Relaxed structures from a DFT study of these cases:
- methylsilane adsorbed on amorphous SiO2 with 4.1 OH per nm²
- the reaction O-H* + SiH3Me → O-SiH2Me* + H2 (SiH3Me = methylsilane) on amorphous SiO2 with 4.1 OH per nm²

They can include metastable forms and reference structures, such as a clean host or a free molecule. Learned potentials proposed many of the starting structures, and made any amorphous part.

A slab (CH18O60Si30), relaxed in r2SCAN+rVV10 with the first 34 atoms held:
109
Lattice="12.0481 0 0 -0.1842 12.0409 0 0 0 30" pbc="T T F"
H 6.495 8.504 6
H 1.397 2.37 6.221
H 5.891 4.253 6.189
H 11.44 11.547 6.236
O 0.269 11.59 6.618
O 0.771 2.226 6.933
O 8.161 3.645 7.092
H 10.634 4.226 7.212
Si 6.606 3.958 7.436
Si 6.571 8.685 7.449
Si 0.771 0.764 7.654
O 7.192 10.182 7.744
H 2.94 4.14 7.884
Si 9.444 3.98 8.027
O 5.941 2.668 8.148
O 7.549 7.546 8.092
O 5.076 8.57 8.086
O 2.237 0.405 8.21
O 6.488 5.182 8.481
O 9.145 0.083 8.704
O 11.695 0.874 8.784
O 9.067 5.368 8.81
O 3.884 10.753 8.875
O 9.703 2.679 8.951
Si 7.654 6.183 8.968
Si 7.948 10.878 9
Si 3.326 0.06 9.346
Si 10.2 1.178 9.301
Si 4.285 9.267 9.312
O 8.806 9.659 9.647
O 2.968 8.441 9.835
O 6.863 11.426 10.101
O 5.329 9.28 10.562
O 2.308 11.819 10.685
Si 3.015 4.294 9.328
O 3.013 5.89 9.455
O 4.471 1.164 9.659
Si 5.366 2.515 9.67
O 4.383 3.747 9.99
O 1.804 3.59 10.145
O 7.321 6.418 10.537
Si 2.849 7.019 10.567
O 6.527 2.622 10.812
O 10.351 1.097 10.902
Si 9.195 9.472 11.216
O 1.403 6.786 11.268
O 11.728 3.282 11.545
O 10.68 9.996 11.505
O 4.132 7.026 11.574
Si 1.296 3.309 11.66
O 8.998 7.959 11.716
Si 7.106 11.49 11.704
O 9.041 3.182 11.772
Si 10.452 2.367 11.912
Si 4.959 8.4 11.91
O 7.964 0.861 12.039
Si 7.61 2.434 12.009
Si 7.654 7.08 11.967
Si 2.01 0.281 12.142
O 8.177 10.36 12.103
O 1.946 1.915 12.207
O 0.333 11.783 12.374
O 6.403 7.992 12.492
O 1.699 4.575 12.629
Si 1.178 6.122 12.736
O 5.862 11.319 12.723
O 3.964 9.254 12.846
Si 11.424 10.576 12.816
O 7.94 6.047 13.171
O 11.718 6.139 13.343
O 2.765 11.622 13.267
O 10.724 1.836 13.403
O 0.225 9.316 13.368
O 7.136 2.759 13.523
H 4.228 5.234 13.657
O 1.969 7.179 13.699
O 10.364 11.226 13.885
Si 3.371 10.276 13.955
Si 1.175 8.452 14.364
Si 5.954 11.273 14.375
Si 10.311 0.707 14.475
H 8.019 10.415 14.489
H 5.466 4.478 14.659
C 4.517 5.019 14.687
Si 8.248 6.448 14.73
O 8.755 0.948 14.825
Si 11.209 6.593 14.841
O 9.715 7.169 14.757
O 6.231 0.725 14.944
Si 7.385 1.851 14.877
H 2.997 2.692 14.874
O 2.285 9.497 14.882
O 7.139 10.261 14.854
O 4.576 10.67 14.935
H 7.046 8.329 15.141
H 4.682 5.966 15.203
O 7.127 7.392 15.377
O 0.162 7.749 15.422
Si 3.235 3.986 15.56
H 1.919 4.703 15.607
O 8.362 5.091 15.623
O 11.276 0.958 15.748
O 11.134 5.305 15.836
H 9.267 4.911 15.926
H 11.926 4.778 15.982
H 7.542 3.695 16.078
O 7.274 2.761 16.181
H 11.207 0.387 16.514
H 3.619 3.719 16.967

A slab (CH18O60Si30), relaxed in r2SCAN+rVV10 with the first 34 atoms held:
109
Lattice="12.0481 0 0 -0.1842 12.0409 0 0 0 30" pbc="T T F"
H 6.495 8.504 6
H 1.397 2.37 6.221
H 5.891 4.253 6.189
H 11.44 11.547 6.236
O 0.269 11.59 6.618
O 0.771 2.226 6.933
O 8.161 3.645 7.092
H 10.634 4.226 7.212
Si 6.606 3.958 7.436
Si 6.571 8.685 7.449
Si 0.771 0.764 7.654
O 7.192 10.182 7.744
H 2.94 4.14 7.884
Si 9.444 3.98 8.027
O 5.941 2.668 8.148
O 7.549 7.546 8.092
O 5.076 8.57 8.086
O 2.237 0.405 8.21
O 6.488 5.182 8.481
O 9.145 0.083 8.704
O 11.695 0.874 8.784
O 9.067 5.368 8.81
O 3.884 10.753 8.875
O 9.703 2.679 8.951
Si 7.654 6.183 8.968
Si 7.948 10.878 9
Si 3.326 0.06 9.346
Si 10.2 1.178 9.301
Si 4.285 9.267 9.312
O 8.806 9.659 9.647
O 2.968 8.441 9.835
O 6.863 11.426 10.101
O 5.329 9.28 10.562
O 2.308 11.819 10.685
Si 3.014 4.293 9.329
O 3.014 5.89 9.455
O 4.472 1.164 9.66
Si 5.366 2.514 9.669
O 4.382 3.745 9.991
O 1.802 3.593 10.149
O 7.322 6.417 10.537
Si 2.849 7.019 10.566
O 6.532 2.623 10.805
O 10.349 1.093 10.903
Si 9.198 9.472 11.215
O 1.402 6.784 11.265
O 10.685 9.994 11.498
O 11.729 3.272 11.557
O 4.132 7.026 11.573
Si 1.297 3.309 11.665
O 8.998 7.96 11.717
Si 7.106 11.489 11.705
O 9.044 3.177 11.782
Si 10.453 2.356 11.922
Si 4.958 8.4 11.91
O 7.958 0.861 12.047
Si 7.608 2.436 12.008
Si 7.653 7.082 11.967
Si 2.014 0.282 12.143
O 8.181 10.362 12.102
O 1.953 1.916 12.211
O 0.338 11.784 12.373
O 6.403 7.993 12.491
O 1.697 4.577 12.632
Si 1.177 6.126 12.736
O 5.862 11.314 12.723
O 3.964 9.255 12.846
Si 11.425 10.577 12.81
O 7.938 6.05 13.173
O 11.715 6.144 13.341
O 2.771 11.624 13.267
O 10.722 1.818 13.412
O 0.223 9.318 13.368
O 7.118 2.771 13.514
H 4.228 5.252 13.659
O 1.966 7.184 13.697
O 10.359 11.229 13.867
Si 3.372 10.277 13.956
Si 1.174 8.457 14.365
Si 5.954 11.277 14.375
Si 10.292 0.689 14.485
H 8.025 10.424 14.498
H 5.458 4.515 14.685
C 4.51 5.058 14.694
Si 8.245 6.46 14.73
O 8.744 0.983 14.835
Si 11.209 6.6 14.838
O 9.714 7.171 14.757
O 6.219 0.733 14.936
Si 7.364 1.867 14.87
H 2.992 2.732 14.929
O 2.286 9.498 14.881
O 7.144 10.274 14.859
O 4.58 10.667 14.937
H 7.054 8.348 15.147
H 4.675 6.016 15.191
O 7.127 7.408 15.374
O 0.164 7.749 15.423
Si 3.227 4.043 15.584
H 1.906 4.755 15.606
O 8.353 5.104 15.628
O 11.217 0.777 15.807
O 11.144 5.308 15.834
H 9.255 4.932 15.943
H 11.969 4.843 16.014
H 7.52 3.715 16.067
O 7.252 2.78 16.174
H 10.888 1.264 16.564
H 3.598 3.814 17.002

A slab (CH18O60Si30), relaxed in r2SCAN+rVV10 with the first 34 atoms held:
109
Lattice="12.0481 0 0 -0.1842 12.0409 0 0 0 30" pbc="T T F"
H 6.495 8.504 6
H 1.397 2.37 6.221
H 5.891 4.253 6.189
H 11.44 11.547 6.236
O 0.269 11.59 6.618
O 0.771 2.226 6.933
O 8.161 3.645 7.092
H 10.634 4.226 7.212
Si 6.606 3.958 7.436
Si 6.571 8.685 7.449
Si 0.771 0.764 7.654
O 7.192 10.182 7.744
H 2.94 4.14 7.884
Si 9.444 3.98 8.027
O 5.941 2.668 8.148
O 7.549 7.546 8.092
O 5.076 8.57 8.086
O 2.237 0.405 8.21
O 6.488 5.182 8.481
O 9.145 0.083 8.704
O 11.695 0.874 8.784
O 9.067 5.368 8.81
O 3.884 10.753 8.875
O 9.703 2.679 8.951
Si 7.654 6.183 8.968
Si 7.948 10.878 9
Si 3.326 0.06 9.346
Si 10.2 1.178 9.301
Si 4.285 9.267 9.312
O 8.806 9.659 9.647
O 2.968 8.441 9.835
O 6.863 11.426 10.101
O 5.329 9.28 10.562
O 2.308 11.819 10.685
Si 3.012 4.288 9.329
O 2.999 5.884 9.461
O 4.471 1.165 9.661
Si 5.366 2.515 9.669
O 4.383 3.747 9.99
O 1.805 3.568 10.141
O 7.323 6.417 10.536
Si 2.849 7.019 10.568
O 6.531 2.625 10.806
O 10.353 1.096 10.903
Si 9.196 9.473 11.216
O 1.403 6.798 11.272
O 10.68 9.998 11.507
O 11.733 3.273 11.558
O 4.137 7.022 11.567
Si 1.301 3.302 11.66
O 9.002 7.959 11.715
Si 7.104 11.49 11.705
O 9.044 3.179 11.782
Si 10.453 2.36 11.92
Si 4.962 8.395 11.908
O 7.964 0.861 12.032
Si 7.608 2.434 12.008
Si 7.658 7.079 11.966
Si 2.012 0.273 12.145
O 8.176 10.36 12.104
O 1.954 1.911 12.224
O 0.336 11.777 12.382
O 6.408 7.991 12.49
O 1.715 4.575 12.611
Si 1.184 6.117 12.732
O 5.861 11.323 12.725
Si 11.424 10.57 12.822
O 3.968 9.243 12.85
O 7.946 6.045 13.168
O 11.722 6.12 13.336
O 2.771 11.606 13.261
O 10.725 1.825 13.411
O 0.219 9.305 13.375
O 7.117 2.758 13.515
O 1.968 7.163 13.711
O 10.364 11.22 13.89
Si 3.369 10.262 13.957
H 3.874 3.427 14.175
Si 1.17 8.438 14.37
Si 5.946 11.276 14.378
Si 10.291 0.698 14.477
H 8.006 10.406 14.468
Si 8.25 6.445 14.729
O 8.729 0.938 14.8
Si 11.205 6.571 14.832
O 9.717 7.167 14.757
O 6.208 0.73 14.948
Si 7.367 1.852 14.869
O 2.28 9.485 14.883
O 7.134 10.267 14.856
O 4.571 10.666 14.939
H 0.932 3.388 15.079
H 7.034 8.319 15.136
C 3.686 3.56 15.242
H 2.074 1.301 15.342
H 3.655 4.632 15.447
O 7.123 7.384 15.372
O 0.156 7.726 15.422
O 8.364 5.089 15.622
Si 2.099 2.726 15.743
H 11.791 4.572 15.732
O 11.22 0.951 15.778
H 4.529 3.136 15.792
O 11.127 5.27 15.81
H 9.277 4.908 15.907
H 7.541 3.696 16.066
O 7.279 2.76 16.176
H 11.108 0.397 16.552
H 1.862 2.822 17.206

A slab (CH18O60Si30), relaxed in r2SCAN+rVV10 with the first 34 atoms held:
109
Lattice="12.0481 0 0 -0.1842 12.0409 0 0 0 30" pbc="T T F"
H 6.495 8.504 6
H 1.397 2.37 6.221
H 5.891 4.253 6.189
H 11.44 11.547 6.236
O 0.269 11.59 6.618
O 0.771 2.226 6.933
O 8.161 3.645 7.092
H 10.634 4.226 7.212
Si 6.606 3.958 7.436
Si 6.571 8.685 7.449
Si 0.771 0.764 7.654
O 7.192 10.182 7.744
H 2.94 4.14 7.884
Si 9.444 3.98 8.027
O 5.941 2.668 8.148
O 7.549 7.546 8.092
O 5.076 8.57 8.086
O 2.237 0.405 8.21
O 6.488 5.182 8.481
O 9.145 0.083 8.704
O 11.695 0.874 8.784
O 9.067 5.368 8.81
O 3.884 10.753 8.875
O 9.703 2.679 8.951
Si 7.654 6.183 8.968
Si 7.948 10.878 9
Si 3.326 0.06 9.346
Si 10.2 1.178 9.301
Si 4.285 9.267 9.312
O 8.806 9.659 9.647
O 2.968 8.441 9.835
O 6.863 11.426 10.101
O 5.329 9.28 10.562
O 2.308 11.819 10.685
Si 3.01 4.288 9.329
O 3.001 5.884 9.46
O 4.472 1.164 9.661
Si 5.365 2.515 9.668
O 4.38 3.744 9.991
O 1.801 3.572 10.145
O 7.324 6.419 10.536
Si 2.851 7.018 10.567
O 6.534 2.627 10.801
O 10.35 1.092 10.903
Si 9.199 9.475 11.216
O 1.404 6.796 11.269
O 10.683 10.001 11.504
O 11.734 3.262 11.571
O 4.138 7.021 11.567
Si 1.303 3.301 11.665
O 9.003 7.961 11.715
Si 7.104 11.489 11.705
O 9.046 3.174 11.788
Si 10.452 2.35 11.928
Si 4.962 8.394 11.908
O 7.956 0.862 12.041
Si 7.606 2.436 12.007
Si 7.659 7.082 11.965
Si 2.017 0.275 12.146
O 8.18 10.363 12.104
O 1.964 1.912 12.225
O 0.341 11.781 12.384
O 6.409 7.994 12.489
O 1.711 4.576 12.617
Si 1.182 6.12 12.73
O 5.86 11.315 12.725
Si 11.427 10.574 12.82
O 3.967 9.24 12.851
O 7.944 6.046 13.166
O 11.717 6.125 13.329
O 2.779 11.607 13.258
O 10.715 1.81 13.42
O 0.218 9.307 13.372
O 7.104 2.77 13.509
O 1.964 7.166 13.709
O 10.367 11.226 13.883
Si 3.369 10.261 13.958
H 3.859 3.408 14.205
Si 1.166 8.442 14.37
Si 5.943 11.277 14.377
Si 10.272 0.685 14.492
H 8.014 10.422 14.505
Si 8.243 6.448 14.727
O 8.716 0.962 14.814
Si 11.201 6.574 14.826
O 9.711 7.166 14.759
O 6.193 0.738 14.936
Si 7.347 1.865 14.863
O 2.278 9.486 14.882
O 7.132 10.278 14.867
O 4.571 10.662 14.94
H 0.896 3.335 15.062
H 7.03 8.321 15.144
H 2.043 1.251 15.308
C 3.649 3.527 15.27
O 7.115 7.383 15.37
O 0.152 7.725 15.419
H 3.607 4.596 15.487
O 8.356 5.09 15.62
Si 2.061 2.67 15.731
H 11.805 4.577 15.7
O 11.16 0.808 15.839
H 4.484 3.102 15.831
O 11.131 5.264 15.796
H 9.269 4.912 15.904
H 7.516 3.709 16.061
O 7.26 2.771 16.173
H 10.752 1.199 16.613
H 1.796 2.744 17.191

A slab (CH18O60Si30), relaxed in r2SCAN+rVV10 with the first 34 atoms held:
109
Lattice="12.0481 0 0 -0.1842 12.0409 0 0 0 30" pbc="T T F"
H 6.495 8.504 6
H 1.397 2.37 6.221
H 5.891 4.253 6.189
H 11.44 11.547 6.236
O 0.269 11.59 6.618
O 0.771 2.226 6.933
O 8.161 3.645 7.092
H 10.634 4.226 7.212
Si 6.606 3.958 7.436
Si 6.571 8.685 7.449
Si 0.771 0.764 7.654
O 7.192 10.182 7.744
H 2.94 4.14 7.884
Si 9.444 3.98 8.027
O 5.941 2.668 8.148
O 7.549 7.546 8.092
O 5.076 8.57 8.086
O 2.237 0.405 8.21
O 6.488 5.182 8.481
O 9.145 0.083 8.704
O 11.695 0.874 8.784
O 9.067 5.368 8.81
O 3.884 10.753 8.875
O 9.703 2.679 8.951
Si 7.654 6.183 8.968
Si 7.948 10.878 9
Si 3.326 0.06 9.346
Si 10.2 1.178 9.301
Si 4.285 9.267 9.312
O 8.806 9.659 9.647
O 2.968 8.441 9.835
O 6.863 11.426 10.101
O 5.329 9.28 10.562
O 2.308 11.819 10.685
Si 3.015 4.293 9.329
O 3.011 5.889 9.459
O 4.471 1.165 9.66
Si 5.367 2.515 9.67
O 4.385 3.748 9.989
O 1.807 3.587 10.149
O 7.32 6.418 10.536
Si 2.847 7.02 10.569
O 6.528 2.624 10.812
O 10.351 1.095 10.902
Si 9.196 9.473 11.216
O 1.4 6.787 11.27
O 11.73 3.276 11.546
O 10.682 9.995 11.502
O 4.129 7.028 11.578
Si 1.298 3.309 11.664
O 8.998 7.959 11.715
Si 7.107 11.491 11.705
O 9.043 3.182 11.772
Si 10.452 2.364 11.913
Si 4.959 8.401 11.91
O 7.965 0.862 12.036
Si 7.611 2.436 12.01
Si 7.654 7.08 11.965
Si 2.01 0.282 12.142
O 8.178 10.361 12.103
O 1.951 1.916 12.218
O 0.333 11.785 12.371
O 6.403 7.991 12.492
O 1.693 4.576 12.632
Si 1.173 6.122 12.737
O 5.864 11.322 12.725
O 3.966 9.256 12.848
Si 11.427 10.575 12.812
O 7.941 6.046 13.168
O 11.714 6.144 13.349
O 2.766 11.624 13.268
O 10.723 1.831 13.403
O 0.232 9.317 13.362
O 7.139 2.76 13.523
O 1.968 7.179 13.698
H 4.286 5.445 13.83
O 10.368 11.221 13.883
Si 3.372 10.278 13.956
H 4.384 3.775 14.415
Si 1.178 8.455 14.364
Si 5.954 11.278 14.377
Si 10.308 0.701 14.473
H 8.018 10.417 14.503
C 4.446 4.824 14.713
Si 8.247 6.452 14.726
O 8.75 0.934 14.815
Si 11.202 6.606 14.842
O 9.708 7.183 14.752
O 6.228 0.731 14.945
Si 7.388 1.851 14.875
O 2.286 9.499 14.883
O 7.134 10.261 14.858
O 4.576 10.675 14.937
H 5.458 5.01 15.079
H 7.022 8.318 15.137
O 7.113 7.382 15.371
O 0.158 7.76 15.421
H 1.832 4.863 15.62
O 8.364 5.097 15.621
O 11.268 0.951 15.751
O 11.118 5.326 15.847
H 9.269 4.922 15.93
H 11.922 4.83 16.034
H 7.558 3.692 16.073
Si 3.222 5.208 16.06
O 7.303 2.755 16.185
H 3.213 6.645 16.428
H 11.184 0.39 16.523
H 3.485 4.404 17.279

A slab (H12O60Si29), relaxed in r2SCAN+rVV10 with the first 34 atoms held:
101
Lattice="12.0481 0 0 -0.1842 12.0409 0 0 0 30" pbc="T T F"
H 6.495 8.504 6
H 1.397 2.37 6.221
H 5.891 4.253 6.189
H 11.44 11.547 6.236
O 0.269 11.59 6.618
O 0.771 2.226 6.933
O 8.161 3.645 7.092
H 10.634 4.226 7.212
Si 6.606 3.958 7.436
Si 6.571 8.685 7.449
Si 0.771 0.764 7.654
O 7.192 10.182 7.744
H 2.94 4.14 7.884
Si 9.444 3.98 8.027
O 5.941 2.668 8.148
O 7.549 7.546 8.092
O 5.076 8.57 8.086
O 2.237 0.405 8.21
O 6.488 5.182 8.481
O 9.145 0.083 8.704
O 11.695 0.874 8.784
O 9.067 5.368 8.81
O 3.884 10.753 8.875
O 9.703 2.679 8.951
Si 7.654 6.183 8.968
Si 7.948 10.878 9
Si 3.326 0.06 9.346
Si 10.2 1.178 9.301
Si 4.285 9.267 9.312
O 8.806 9.659 9.647
O 2.968 8.441 9.835
O 6.863 11.426 10.101
O 5.329 9.28 10.562
O 2.308 11.819 10.685
Si 3.017 4.295 9.329
O 3.014 5.891 9.456
O 4.471 1.165 9.66
Si 5.367 2.515 9.67
O 4.386 3.748 9.988
O 1.809 3.595 10.157
O 7.322 6.419 10.536
Si 2.854 7.019 10.569
O 6.529 2.622 10.812
O 10.351 1.095 10.902
Si 9.196 9.472 11.215
O 1.409 6.782 11.275
O 11.729 3.278 11.547
O 10.682 9.994 11.501
O 4.136 7.026 11.574
Si 1.297 3.309 11.669
O 9.001 7.959 11.715
Si 7.107 11.491 11.704
O 9.042 3.181 11.773
Si 10.452 2.364 11.912
Si 4.961 8.4 11.91
O 7.965 0.861 12.037
Si 7.61 2.435 12.012
Si 7.655 7.082 11.966
Si 2.011 0.28 12.142
O 8.18 10.362 12.103
O 1.947 1.913 12.218
O 0.335 11.78 12.373
O 6.407 7.997 12.49
O 1.688 4.569 12.65
Si 1.179 6.12 12.741
O 5.863 11.319 12.723
O 3.963 9.254 12.846
Si 11.427 10.572 12.813
O 7.94 6.049 13.169
O 11.715 6.142 13.346
O 2.765 11.621 13.268
O 10.726 1.831 13.403
O 0.228 9.31 13.364
O 7.137 2.759 13.524
O 1.966 7.17 13.714
O 10.368 11.219 13.883
Si 3.372 10.275 13.955
Si 1.175 8.451 14.366
Si 5.955 11.275 14.375
Si 10.308 0.7 14.471
H 8.015 10.406 14.479
Si 8.237 6.455 14.729
O 8.752 0.937 14.815
Si 11.197 6.604 14.836
O 9.704 7.179 14.756
O 6.231 0.725 14.945
Si 7.387 1.85 14.877
O 2.283 9.498 14.882
O 7.138 10.259 14.852
O 4.576 10.671 14.936
H 7.026 8.332 15.132
O 7.112 7.396 15.369
O 0.154 7.754 15.423
O 8.347 5.102 15.626
O 11.27 0.951 15.748
O 11.113 5.319 15.838
H 9.251 4.921 15.932
H 11.869 4.746 15.979
H 7.533 3.695 16.073
O 7.307 2.751 16.188
H 11.206 0.369 16.506

A slab (H12O60Si29), relaxed in r2SCAN+rVV10 with the first 34 atoms held:
101
Lattice="12.0481 0 0 -0.1842 12.0409 0 0 0 30" pbc="T T F"
H 6.495 8.504 6
H 1.397 2.37 6.221
H 5.891 4.253 6.189
H 11.44 11.547 6.236
O 0.269 11.59 6.618
O 0.771 2.226 6.933
O 8.161 3.645 7.092
H 10.634 4.226 7.212
Si 6.606 3.958 7.436
Si 6.571 8.685 7.449
Si 0.771 0.764 7.654
O 7.192 10.182 7.744
H 2.94 4.14 7.884
Si 9.444 3.98 8.027
O 5.941 2.668 8.148
O 7.549 7.546 8.092
O 5.076 8.57 8.086
O 2.237 0.405 8.21
O 6.488 5.182 8.481
O 9.145 0.083 8.704
O 11.695 0.874 8.784
O 9.067 5.368 8.81
O 3.884 10.753 8.875
O 9.703 2.679 8.951
Si 7.654 6.183 8.968
Si 7.948 10.878 9
Si 3.326 0.06 9.346
Si 10.2 1.178 9.301
Si 4.285 9.267 9.312
O 8.806 9.659 9.647
O 2.968 8.441 9.835
O 6.863 11.426 10.101
O 5.329 9.28 10.562
O 2.308 11.819 10.685
Si 3.023 4.287 9.323
O 3.025 5.883 9.445
O 4.471 1.163 9.661
Si 5.363 2.513 9.663
O 4.391 3.748 9.991
O 1.82 3.552 10.126
O 7.339 6.413 10.54
Si 2.858 7.013 10.554
O 6.536 2.619 10.789
O 10.35 1.099 10.903
O 1.402 6.773 11.23
Si 9.173 9.486 11.224
O 11.757 3.27 11.538
O 10.642 10.045 11.521
Si 1.326 3.287 11.649
O 4.131 7.023 11.569
O 9.053 3.2 11.717
O 9.018 7.967 11.697
Si 7.086 11.506 11.708
Si 10.46 2.384 11.891
Si 4.98 8.38 11.913
Si 7.629 2.456 11.969
Si 7.699 7.061 11.976
Si 1.99 0.259 12.139
O 7.958 0.875 12.057
O 8.128 10.353 12.109
O 1.961 1.894 12.221
O 0.301 11.799 12.376
O 6.416 7.94 12.499
O 1.761 4.556 12.59
Si 1.177 6.082 12.681
O 5.823 11.387 12.717
Si 11.384 10.603 12.839
O 4.016 9.229 12.892
O 8.063 6.021 13.148
O 11.712 6.029 13.261
O 2.712 11.556 13.258
O 10.675 1.882 13.401
O 0.16 9.335 13.405
O 7.163 2.835 13.479
O 1.909 7.152 13.677
O 10.332 11.277 13.903
Si 3.332 10.229 13.969
Si 1.082 8.402 14.358
Si 5.876 11.372 14.369
Si 10.298 0.749 14.483
H 7.968 10.56 14.574
Si 8.35 6.449 14.716
Si 7.384 1.916 14.805
O 6.178 0.848 14.914
O 8.74 1.02 14.864
Si 11.43 6.187 14.88
O 8.344 8.055 14.864
H 7.535 8.578 14.931
O 2.243 9.418 14.872
O 7.073 10.422 14.908
O 4.507 10.752 14.941
O 9.865 6.013 15.109
O 0.044 7.629 15.355
O 0.1 4.983 15.709
O 7.277 5.768 15.696
O 11.256 0.88 15.777
H 7.229 4.803 15.766
O 7.338 2.992 16.024
H 11.459 1.765 16.089
H 0.977 5.156 16.055
H 7.442 2.676 16.924

A slab (CH16O60Si30), relaxed in r2SCAN+rVV10 with the first 34 atoms held:
107
Lattice="12.0481 0 0 -0.1842 12.0409 0 0 0 30" pbc="T T F"
H 6.495 8.504 6
H 1.397 2.37 6.221
H 5.891 4.253 6.189
H 11.44 11.547 6.236
O 0.269 11.59 6.618
O 0.771 2.226 6.933
O 8.161 3.645 7.092
H 10.634 4.226 7.212
Si 6.606 3.958 7.436
Si 6.571 8.685 7.449
Si 0.771 0.764 7.654
O 7.192 10.182 7.744
H 2.94 4.14 7.884
Si 9.444 3.98 8.027
O 5.941 2.668 8.148
O 7.549 7.546 8.092
O 5.076 8.57 8.086
O 2.237 0.405 8.21
O 6.488 5.182 8.481
O 9.145 0.083 8.704
O 11.695 0.874 8.784
O 9.067 5.368 8.81
O 3.884 10.753 8.875
O 9.703 2.679 8.951
Si 7.654 6.183 8.968
Si 7.948 10.878 9
Si 3.326 0.06 9.346
Si 10.2 1.178 9.301
Si 4.285 9.267 9.312
O 8.806 9.659 9.647
O 2.968 8.441 9.835
O 6.863 11.426 10.101
O 5.329 9.28 10.562
O 2.308 11.819 10.685
Si 3.02 4.285 9.325
O 3.014 5.882 9.459
O 4.47 1.165 9.66
Si 5.365 2.514 9.664
O 4.391 3.75 9.991
O 1.818 3.549 10.127
O 7.329 6.414 10.537
Si 2.85 7.017 10.563
O 6.537 2.625 10.789
O 10.36 1.099 10.902
Si 9.177 9.494 11.222
O 1.398 6.785 11.25
O 11.758 3.269 11.547
O 10.649 10.044 11.516
O 4.128 7.028 11.577
O 9.059 3.201 11.715
Si 1.326 3.285 11.651
O 9.023 7.969 11.685
Si 7.089 11.508 11.713
Si 10.462 2.379 11.897
Si 4.977 8.388 11.915
O 7.974 0.875 12.03
Si 7.635 2.451 11.968
Si 7.7 7.077 11.959
Si 1.993 0.263 12.139
O 8.125 10.347 12.106
O 1.968 1.897 12.222
O 0.306 11.801 12.365
O 6.413 7.938 12.502
O 1.76 4.559 12.59
Si 1.173 6.08 12.697
O 5.835 11.406 12.738
Si 11.395 10.602 12.832
O 4.019 9.235 12.899
O 8.069 6.042 13.138
O 11.705 6.019 13.282
O 2.712 11.559 13.259
O 10.676 1.876 13.406
O 0.179 9.332 13.387
O 7.17 2.825 13.474
H 4.948 5.17 13.556
O 1.905 7.145 13.7
O 10.356 11.267 13.903
Si 3.338 10.24 13.975
Si 1.086 8.41 14.363
Si 5.878 11.412 14.395
Si 10.294 0.735 14.483
C 4.683 4.952 14.593
H 3.617 5.159 14.71
Si 8.38 6.496 14.684
O 8.724 0.965 14.823
Si 7.407 1.942 14.838
H 4.841 3.887 14.771
O 8.39 8.093 14.846
H 7.632 8.697 14.806
O 6.183 0.883 14.941
Si 11.431 6.203 14.897
O 2.249 9.421 14.877
O 7.069 10.447 14.937
O 4.508 10.769 14.943
H 7.966 10.794 14.876
O 9.857 6.023 15.134
O 0.031 7.654 15.36
H 5.407 7.442 15.526
O 7.289 5.728 15.617
O 0.136 5.012 15.709
O 11.232 0.852 15.791
Si 5.648 5.995 15.778
H 7.506 3.888 15.947
O 7.455 2.931 16.098
H 11.286 1.7 16.235
H 0.787 5.268 16.364
H 5.31 5.676 17.183

A slab (CH16O60Si30), relaxed in r2SCAN+rVV10 with the first 34 atoms held:
107
Lattice="12.0481 0 0 -0.1842 12.0409 0 0 0 30" pbc="T T F"
H 6.495 8.504 6
H 1.397 2.37 6.221
H 5.891 4.253 6.189
H 11.44 11.547 6.236
O 0.269 11.59 6.618
O 0.771 2.226 6.933
O 8.161 3.645 7.092
H 10.634 4.226 7.212
Si 6.606 3.958 7.436
Si 6.571 8.685 7.449
Si 0.771 0.764 7.654
O 7.192 10.182 7.744
H 2.94 4.14 7.884
Si 9.444 3.98 8.027
O 5.941 2.668 8.148
O 7.549 7.546 8.092
O 5.076 8.57 8.086
O 2.237 0.405 8.21
O 6.488 5.182 8.481
O 9.145 0.083 8.704
O 11.695 0.874 8.784
O 9.067 5.368 8.81
O 3.884 10.753 8.875
O 9.703 2.679 8.951
Si 7.654 6.183 8.968
Si 7.948 10.878 9
Si 3.326 0.06 9.346
Si 10.2 1.178 9.301
Si 4.285 9.267 9.312
O 8.806 9.659 9.647
O 2.968 8.441 9.835
O 6.863 11.426 10.101
O 5.329 9.28 10.562
O 2.308 11.819 10.685
Si 3.02 4.286 9.325
O 3.015 5.882 9.459
O 4.47 1.164 9.66
Si 5.364 2.514 9.664
O 4.39 3.749 9.991
O 1.817 3.55 10.127
O 7.329 6.414 10.537
Si 2.851 7.017 10.563
O 6.537 2.626 10.788
O 10.361 1.1 10.902
Si 9.177 9.494 11.222
O 1.399 6.784 11.251
O 11.758 3.27 11.549
O 10.649 10.044 11.515
O 4.128 7.029 11.578
O 9.059 3.201 11.714
Si 1.327 3.286 11.652
O 9.023 7.969 11.685
Si 7.089 11.508 11.713
Si 10.461 2.38 11.897
Si 4.977 8.389 11.916
O 7.975 0.875 12.028
Si 7.635 2.452 11.967
Si 7.7 7.077 11.959
Si 1.993 0.264 12.138
O 8.126 10.347 12.106
O 1.97 1.898 12.222
O 0.305 11.803 12.363
O 6.414 7.939 12.502
O 1.763 4.559 12.59
Si 1.175 6.079 12.698
O 5.836 11.407 12.74
Si 11.396 10.602 12.83
O 4.02 9.236 12.899
O 8.069 6.043 13.139
O 11.707 6.019 13.282
O 2.711 11.559 13.258
O 10.673 1.876 13.407
O 0.182 9.333 13.384
O 7.17 2.825 13.473
H 4.918 5.151 13.607
O 1.906 7.146 13.699
O 10.36 11.266 13.904
Si 3.337 10.241 13.975
Si 1.087 8.411 14.362
Si 5.876 11.415 14.397
Si 10.293 0.734 14.482
C 4.666 4.957 14.653
Si 8.381 6.5 14.684
O 8.722 0.96 14.821
Si 7.409 1.943 14.837
H 3.603 5.175 14.78
O 8.394 8.098 14.844
H 7.641 8.706 14.797
O 6.182 0.886 14.943
H 4.816 3.894 14.85
Si 11.433 6.204 14.896
O 2.251 9.421 14.877
O 7.068 10.452 14.942
O 4.506 10.772 14.943
H 7.959 10.817 14.912
O 9.858 6.027 15.134
O 0.03 7.656 15.358
H 5.419 7.459 15.528
O 7.291 5.734 15.619
O 0.142 5.016 15.706
O 11.227 0.854 15.792
Si 5.656 6.016 15.802
H 7.507 3.891 15.942
O 7.466 2.933 16.095
H 11.274 1.702 16.239
H 0.762 5.273 16.39
H 5.339 5.725 17.219
